Relaxed structures: amorphous W60N40

A learned potential made each cell by melting and quenching, and DFT then relaxed it at 0 K.

A cell of the glass, with its volume free (40 N and 60 W atoms), relaxed in r2SCAN:
100
Lattice="10.9727 0 0 0 10.9727 0 0 0 10.9727" pbc="T T T"
W 10.65 2.935 0.13
W 5.002 9.636 0.223
N 7.024 9.864 0.217
W 8.655 10.876 0.219
N 1.254 1.563 0.295
W 7.281 5.371 0.321
N 9.437 8.837 0.311
W 0.37 8.318 0.392
W 2.311 3.272 0.582
W 2.791 0.378 0.943
W 10.472 5.537 0.864
W 2.075 6.266 1.08
N 8.729 6.546 1.13
N 1.318 9.881 1.238
N 9.636 1.577 1.264
W 4.759 2.378 1.498
W 7.783 2.485 1.479
W 7.807 8.301 1.458
W 5.011 7.073 1.651
W 2.841 8.784 2.028
N 4.884 9.263 2.181
W 0.525 1.551 2.286
W 1.035 4.029 2.733
W 3.684 4.561 2.701
N 3.275 6.696 2.748
W 9.063 0.273 2.815
N 6.277 2.153 2.761
N 6.523 6.738 2.779
W 6.488 4.589 2.857
N 9.145 9.125 2.892
N 8.358 3.704 2.952
N 10.44 5.313 3.039
W 0.227 9.738 2.976
N 2.083 0.568 3.055
W 10.172 7.322 3.399
W 3.963 10.88 3.406
W 1.863 7.442 4.119
N 3.215 9.032 4.19
W 2.467 2.235 4.369
W 5.124 2.327 4.429
W 7.811 2.388 4.424
N 4.905 4.572 4.367
W 7.586 6.815 4.373
W 9.262 4.715 4.507
N 7.978 0.327 4.634
W 8.502 9.249 4.824
N 5.393 0.144 4.864
W 10.218 0.693 5.09
N 6.585 8.481 5.112
W 1.896 10.39 5.113
N 2.311 5.845 5.185
N 1.034 1.399 5.4
N 9.483 2.708 5.383
W 4.779 9.172 5.514
W 6.485 4.807 5.613
W 3.416 4.211 5.75
W 0.074 8.621 5.767
N 10.219 4.914 6.256
W 6.795 0.128 6.373
W 4.093 0.635 6.486
W 1.089 5.38 6.718
W 9.39 6.863 6.687
N 5.61 6.149 6.847
N 3.612 8.163 6.835
W 1.895 2.157 7.111
W 6.196 2.703 7.089
W 6.891 7.724 7.06
N 2.131 10.899 7.066
N 9.847 0.958 7.157
N 0.923 7.386 7.172
W 10.227 2.908 7.313
W 9.325 10.049 7.305
N 3.033 5.06 7.628
W 2.024 9.054 7.798
N 0.996 3.718 8.024
W 4.084 6.669 8.101
N 8.648 8.282 8.2
W 4.811 9.331 8.205
N 3.377 1.604 8.382
N 7.578 3.472 8.42
W 4.05 3.485 8.488
W 6.452 5.203 8.516
N 9.739 6.036 8.524
W 8.157 1.414 8.645
W 5.088 0.762 9.015
W 0.484 6.919 9.132
W 7.268 9.611 9.084
N 9.915 2.566 9.278
N 9.151 10.694 9.286
W 1.942 4.966 9.43
W 9.047 4.482 9.463
N 1.334 8.831 9.638
W 8.851 7.212 10.035
W 5.984 7.381 9.971
W 6.261 2.996 10.169
W 3.193 7.942 10.227
N 7.655 1.607 10.612
N 4.28 3.219 10.592
W 4.436 5.25 10.794
N 4.421 0.667 10.909

A cell of the glass, with its volume free (40 N and 60 W atoms), relaxed in r2SCAN:
100
Lattice="10.9303 0 0 0 10.9303 0 0 0 10.9303" pbc="T T T"
W 3.234 3.282 0.012
W 0.726 10.712 0.031
N 1.778 1.657 0.078
N 7.657 9.119 0.127
N 5.755 6.469 0.263
W 8.607 3.971 0.378
W 9.008 1.378 0.513
N 1.489 4.317 0.547
W 9.164 6.975 0.815
W 4.957 1.187 1.062
W 5.669 4.493 1.064
N 2.601 7.611 1.139
W 0.36 2.64 1.219
W 3.493 9.474 1.203
W 9.342 9.592 1.151
W 2.944 5.639 1.254
W 6.264 9.761 1.262
N 6.937 0.693 1.566
W 0.084 5.452 1.67
W 2.539 0.857 1.923
W 0.915 8.497 1.856
W 6.189 6.916 2.252
N 4.94 8.61 2.287
N 9.203 0.518 2.363
W 6.774 2.524 2.488
N 4.397 5.499 2.553
W 3.731 3.397 2.742
W 8.088 5.119 2.688
W 0.189 0.119 2.797
N 9.511 6.507 2.907
N 1.999 9.938 2.932
N 0.171 3.777 3.018
N 1.086 6.832 3.126
N 10.202 9.13 3.08
W 9.476 2.453 3.259
W 8.172 8.236 3.394
W 7.665 0.07 3.561
W 1.569 2.421 3.859
W 5.701 4.648 3.902
N 6.199 1.223 4.14
W 5.736 8.906 4.062
W 1.302 5.195 4.194
W 10.627 7.603 4.498
W 4.283 1.422 4.688
N 7.61 4.712 4.749
N 8.826 1.093 4.912
W 1.922 10.715 4.886
N 4.007 10.282 5.041
W 7.374 2.599 5.151
W 9.487 5.243 5.275
W 6.634 6.712 5.329
N 8.67 7.28 5.253
N 1.099 8.707 5.385
N 0.943 3.099 5.611
N 5.052 7.903 5.637
W 3.48 4.249 5.65
N 2.481 6.11 5.721
N 5.25 5.173 5.768
W 3.093 8.49 5.838
W 10.214 2.078 6.008
N 0.6 0.521 6.371
N 10.504 6.453 6.55
W 2.193 1.9 6.769
N 9.821 3.999 6.813
W 0.865 4.836 6.834
N 6.914 3.255 6.915
W 5.158 2.294 7.087
W 4.116 10.699 7.078
W 8.308 7.04 7.299
W 0.65 7.873 7.294
W 5.327 7.772 7.611
W 5.953 5.016 7.674
W 2.904 6.423 7.711
N 9.638 1.811 7.949
W 1.513 10.428 7.894
N 10.48 9.406 8.022
N 5.668 9.734 7.966
N 1.282 3.398 8.239
N 7.939 5.374 8.215
W 3.299 3.763 8.312
W 8.637 3.529 8.569
N 7.718 -0.001 8.673
W 9.635 0.033 8.964
W 5.888 0.576 9.068
N 3.888 7.628 9.113
W 7.35 9.052 9.137
W 0.228 2.065 9.445
N 8.696 7.493 9.492
W 3.005 0.597 9.631
W 1.14 5.185 9.631
N 10.113 4.13 9.688
W 5.985 3.292 9.783
W 10.532 8.432 9.844
W 4.379 5.741 9.861
W 4.5 9.391 9.853
N 7.747 2.323 10.06
W 7.335 6.044 10.06
W 2.094 7.805 10.127
N 4.641 1.805 10.172
N 0.196 6.639 10.747

A cell of the glass, with its volume free (40 N and 60 W atoms), relaxed in r2SCAN:
100
Lattice="10.8944 0 0 0 10.8944 0 0 0 10.8944" pbc="T T T"
W 9.29 0.273 0.208
N 0.824 4.574 0.259
N 3.034 0.093 0.393
W 6.368 0.435 0.645
W 2.841 4.395 0.643
W 0.558 2.659 0.796
W 5.779 4.901 0.847
W 2.191 9.189 0.873
N 5.235 6.868 1.222
W 5.539 8.96 1.249
W 0.85 6.327 1.308
W 7.491 6.817 1.548
W 7.868 3.066 1.562
N 5.239 1.653 1.691
N 2.304 2.76 1.695
N 8.178 1.128 1.752
N 9.814 3.36 1.775
N 9.61 6.277 1.757
W 9.962 8.362 1.877
N 2.502 7.477 1.958
W 4.055 0.055 2.326
W 3.827 5.939 2.395
W 4.17 2.957 2.57
W 8.17 10.233 2.684
N 2.117 10.417 2.732
W 10.016 1.604 2.938
N 4.582 9.074 3.186
W 6.464 4.771 3.326
W 9.659 4.76 3.268
W 1.795 1.659 3.364
W 0.278 10.067 3.376
N 7.578 3.186 3.526
N 0.67 5.436 3.45
W 1.441 7.37 3.719
N 7.02 6.654 3.758
N 10.438 7.996 4.088
W 8.413 7.996 4.201
N 3.377 6.422 4.302
W 6.086 10.006 4.256
N 7.652 0.599 4.401
N 2.914 3.173 4.419
W 5.273 7.482 4.507
W 3.069 9.648 4.545
W 0.752 3.66 4.574
W 4.252 4.642 4.807
W 4.172 1.327 4.931
W 8.692 2.606 5.069
N 2.352 0.602 5.192
N 9.737 4.396 5.296
W 8.045 5.638 5.528
W 9.081 10.555 5.467
N 6.154 4.844 5.615
W 0.366 1.06 5.697
W 0.512 8.828 5.741
W 2.787 7.421 6.012
W 6.659 0.75 6.239
N 5.305 2.335 6.169
N 0.753 2.976 6.424
N 3.5 5.528 6.614
W 7.22 8.554 6.686
N 9.439 8.949 6.691
W 4.783 9.471 6.839
W 5.368 6.434 6.94
W 6.887 3.322 7.001
N 9.323 6.123 7.094
W 2.447 10.694 7.156
N 1.241 7.373 7.282
W 10.247 4.233 7.387
W 9.021 1.51 7.509
W 10.619 10.308 7.839
W 4.536 1.357 7.926
W 10.354 7.627 8.005
W 1.747 2.453 8.055
N 5.949 4.836 8.149
N 3.598 3.112 8.151
N 1.232 4.539 8.221
W 7.851 5.763 8.403
W 3.251 5.016 8.504
W 2.424 8.366 8.73
N 7.563 8.951 8.692
W 7.003 10.852 8.751
N 4.124 6.844 8.856
W 5.721 8.11 9.16
W 8.479 3.232 9.393
W 5.599 3.296 9.357
N 8.377 1.223 9.513
N 9.528 4.926 9.454
W 0.978 5.904 9.607
N 10.659 10.801 9.728
N 5.473 1.032 9.76
W 4.28 10.135 9.826
W 1.678 0.331 9.857
N 1.228 2.253 9.89
N 4.28 4.45 10.257
N 7.262 6.82 10.281
W 10.893 8.836 10.344
W 9.35 6.601 10.578
W 7.884 8.912 10.727
N 6.949 3.431 10.809
W 3.524 7.211 10.861

A cell of the glass, with its volume free (40 N and 60 W atoms), relaxed in r2SCAN:
100
Lattice="10.835 0 0 0 10.835 0 0 0 10.835" pbc="T T T"
N 2.005 4.53 0.262
N 3.747 7.667 0.256
N 9.282 3.445 0.422
W 0.008 4.796 0.4
N 4.776 10.05 0.449
W 3.483 3.187 0.608
N 7.286 8.921 0.719
W 8.252 1.717 0.804
W 7.552 4.442 0.947
W 5.62 7.792 1.037
N 9.907 6.438 1.055
W 0.123 2.062 1.54
W 0.836 10.172 1.459
W 6.406 10.654 1.537
W 3.686 0.531 1.603
N 6.855 6.237 1.62
W 8.624 7.772 1.666
N 9.815 9.316 1.685
W 5.929 2.588 1.982
W 3.016 7.363 2.136
W 4.995 5.256 2.151
N 0.236 4.029 2.303
N 1.288 8.383 2.346
W 2.049 4.993 2.363
N 7.326 1.162 2.738
N 8.474 4.507 2.719
W 9.19 0.096 2.799
N 5.897 9.441 2.877
W 3.414 2.75 3.332
N 10.145 1.794 3.361
N 9.129 6.979 3.56
W 10.56 8.732 3.625
N 3.23 0.644 3.68
W 8.349 2.683 3.675
W 7.13 5.994 3.742
W 2.438 9.569 3.677
W 9.969 5.132 3.783
N 0.914 5.961 3.824
W 5.12 8.021 3.764
W 1 0.977 4.125
N 8.555 9.487 4.123
N 3.093 7.617 4.252
W 5.605 3.688 4.525
N 1.814 2.783 4.605
W 3.818 5.581 4.614
N 7.248 2.684 5.248
N 9.751 3.788 5.216
W 8.304 7.921 5.276
W 4.333 0.244 5.397
W 1.387 7.21 5.389
N 6.252 0.006 5.528
W 1.258 4.561 5.544
N 10.372 8.165 5.701
W 8.226 10.692 5.72
N 10.654 0.885 5.771
W 7.925 4.613 6.005
W 5.805 6.592 6.132
W 3.645 8.458 6.12
W 0.936 9.812 6.127
W 3.332 3.097 6.214
W 9.08 2.122 6.519
W 6.433 1.571 6.932
N 3.393 1.249 6.99
N 1.478 3.332 7.14
N 1.083 6.154 7.09
W 6.279 9.347 7.106
W 1.188 1.343 7.247
W 5.374 4.224 7.346
N 8.956 5.485 7.302
W 3.184 5.933 7.432
N 7.314 3.318 7.538
W 9.425 8.836 7.514
W 3.177 10.37 7.958
N 10.156 1.291 8.159
W 7.269 6.291 8.325
W 1.627 7.997 8.28
W 10.499 5.852 8.422
W 8.32 0.42 8.65
W 4.255 2.138 8.785
W 4.609 7.792 8.771
W 2.212 3.851 8.939
N 9.031 7.29 8.875
W 0.33 10.282 8.964
N 0.09 4.141 9.223
W 6.861 2.692 9.402
W 5.552 10.589 9.408
N 9.243 9.659 9.518
W 7.527 8.544 9.601
W 10.276 2.353 9.85
N 7.317 4.744 9.844
W 5.196 4.993 9.783
N 6.04 6.937 9.946
N 7.085 0.773 10.337
W 2.209 1.16 10.317
W 2.6 6.274 10.294
W 10.394 7.521 10.351
N 1.032 8.856 10.356
W 2.979 9.486 10.368
N 5.253 3.022 10.612
N 0.313 0.696 10.729

A cell of the glass, with its volume free (40 N and 60 W atoms), relaxed in r2SCAN:
100
Lattice="10.9129 0 0 0 10.9129 0 0 0 10.9129" pbc="T T T"
W 8.206 6.637 0.03
N 8.121 0.005 0.052
W 4.84 0.307 0.298
N 2.4 3.348 0.612
W 0.609 9.815 0.64
W 2.484 7.634 0.758
N 10.887 0.859 0.872
W 0.475 2.842 0.899
N 4.579 7.372 1.009
W 7.429 9.31 0.965
W 8.551 4.052 1.123
N 0.423 7.854 1.101
W 5.73 3.986 1.219
W 0.017 5.877 1.213
N 8.613 7.975 1.68
W 3.642 2.269 1.825
N 7.353 2.551 1.775
N 7.179 5.524 1.752
W 5.048 9.02 2.089
W 2.348 4.806 2.246
W 2.884 10.54 2.192
N 6.316 10.57 2.288
W 5.546 6.243 2.578
W 6.03 1.571 2.74
N 2.339 6.759 2.665
N 0.86 10.021 2.71
W 8.857 6.171 2.761
W 10.74 0.999 2.953
W 10.576 3.831 3.141
W 10.158 8.575 3.076
N 3.907 0.97 3.45
N 9.38 10.441 3.474
W 3.086 8.182 3.723
W 7.556 9.685 3.726
N 9.362 2.15 3.788
W 2.049 2.051 3.945
W 4.44 4.089 3.901
N 5.019 8.002 3.851
W 0.921 6.444 4.145
N 6.023 5.465 4.322
N 9.885 6.968 4.36
N 5.826 2.704 4.544
W 1.558 10.169 4.602
W 7.634 1.75 5.064
W 6.498 7.357 5.066
W 1.774 4.347 5.3
W 10.09 10.345 5.39
W 4.421 1.408 5.534
W 9.635 5.199 5.474
N 2.438 0.797 5.604
W 10.337 2.433 5.568
N 3.68 4.887 5.61
W 6.862 4.468 5.737
N 2.866 8.892 5.668
W 8.917 7.971 5.786
N 8.551 3.461 6.006
W 3.092 6.776 6.104
W 6.863 10.478 6.106
N 5.016 7.479 6.341
N 7.859 6.124 6.39
N 0.176 4.086 6.533
N 4.908 10.719 6.614
N 4.28 2.554 6.934
W 1.27 8.553 7.024
W 1.12 0.504 7.141
W 4.076 9.037 7.411
N 5.765 4.885 7.466
W 0.569 5.955 7.484
N 8.103 9.852 7.455
W 9.303 0.68 7.572
W 3.666 4.457 7.638
W 7.705 2.558 7.674
N 2.384 10.122 7.943
W 0.774 3.088 8.145
W 8.893 6.291 8.152
W 5.434 6.754 8.234
W 9.827 9.078 8.173
W 5.259 0.971 8.324
N 5.882 8.744 8.526
N 8.492 4.228 8.551
N 0.149 1.267 8.739
N 2.555 3.325 8.881
W 2.756 7.095 8.907
N 6.074 2.657 9.087
W 7.098 10.294 9.179
W 6.69 4.581 9.376
N 8.894 7.801 9.475
N 3.726 0.907 9.653
W 10.102 4.589 9.799
N 10.809 9.628 9.803
W 0.163 7.438 9.904
W 2.741 9.961 9.964
W 4.179 2.944 10.122
W 1.919 4.873 10.128
N 6.351 6.479 10.092
W 9.608 0.989 10.162
W 4.911 8.669 10.289
W 6.915 1.807 10.716
W 4.455 5.82 10.674
N 9.599 2.864 10.755

A cell of the glass, with its volume free (40 N and 60 W atoms), relaxed in r2SCAN:
100
Lattice="10.8357 0 0 0 10.8357 0 0 0 10.8357" pbc="T T T"
N 7.244 1.237 0.019
W 7.955 3.197 0.17
N 4.76 5.948 0.439
W 6.844 10.094 0.394
N 1.229 7.456 0.562
W 5.352 2.003 0.814
W 8.419 7.817 0.928
N 3.679 3.135 1.011
W 2.562 1.312 1.175
W 9.618 5.317 1.192
W 1.957 4.164 1.27
N 9.823 0.543 1.36
W 4.494 10.062 1.354
W 10.419 2.504 1.528
W 6.672 5.772 1.458
N 3.663 8.169 1.51
W 1.898 9.242 1.465
N 6.861 2.793 1.947
N 9.948 7.217 1.992
N 7.995 9.566 1.995
N 5.948 0.403 2.119
W 7.983 1.048 2.091
W 3.903 6.207 2.307
W 1.002 6.635 2.41
N 5.346 4.951 2.845
W 0.21 10.769 2.798
W 8.173 3.911 2.884
W 6.551 8.313 2.878
W 4.133 3.212 3.073
W 1.529 2.317 3.529
W 10.771 4.365 3.48
W 4.004 8.578 3.552
W 3.056 0.179 3.7
W 9.013 6.759 3.796
N 2.621 6.893 3.836
N 10.294 9.119 3.88
N 7.66 1.05 4.114
N 4.659 1.574 4.065
W 8.486 9.957 4.068
W 1.386 8.656 4.248
W 9.66 1.765 4.339
W 2.486 4.904 4.339
W 6.6 5.816 4.332
W 5.81 0.005 4.49
N 5.473 7.507 4.477
N 7.033 3.827 4.69
N 4.228 4.156 4.982
W 1.042 0.387 5.518
W 8.906 4.103 5.53
W 0.123 5.933 5.634
W 3.542 2.335 5.65
W 7.015 8.192 5.698
N 9.63 0.054 5.828
W 7.021 2.114 5.897
W 9.86 8.553 5.937
W 0.859 3.255 5.957
N 0.939 7.68 5.953
N 5.819 9.832 6.254
W 3.556 10.106 6.34
N 6.609 6.314 6.425
W 5.717 4.322 6.453
N 1.703 5.108 6.579
W 7.772 10.56 6.834
W 9.779 1.898 7.025
W 8.63 6.189 6.951
N 3.905 8.188 7.173
N 4.079 3.528 7.357
W 1.669 8.711 7.4
W 10.519 10.323 7.85
N 6.901 1.439 7.88
W 5.05 6.691 7.934
W 1.871 1.181 7.977
W 4.919 1.825 7.99
N 0.631 2.91 8.07
W 2.375 4.155 8.113
N 4.011 0.134 8.202
W 7.877 3.542 8.188
W 5.467 9.269 8.257
N 6.312 4.889 8.436
N 9.39 5.071 8.422
W 8.243 8.845 8.819
N 3.653 5.584 8.903
N 6.623 7.56 8.917
W 8.425 0.945 9.229
N 2.144 8.256 9.267
N 4.963 2.574 9.706
W 7.945 5.914 9.685
W 2.898 10.051 9.745
N 9.631 10.115 9.664
W 10.396 4.043 9.769
N 2.038 1.094 10.024
N 1.568 4.663 9.997
N 9.33 7.442 9.999
W 0.243 8.549 9.978
W 5.437 4.475 10.118
N 4.93 9.546 10.21
N 9.799 2.235 10.346
W 5.595 7.612 10.594
W 0.31 0.21 10.674
W 2.706 6.313 10.67
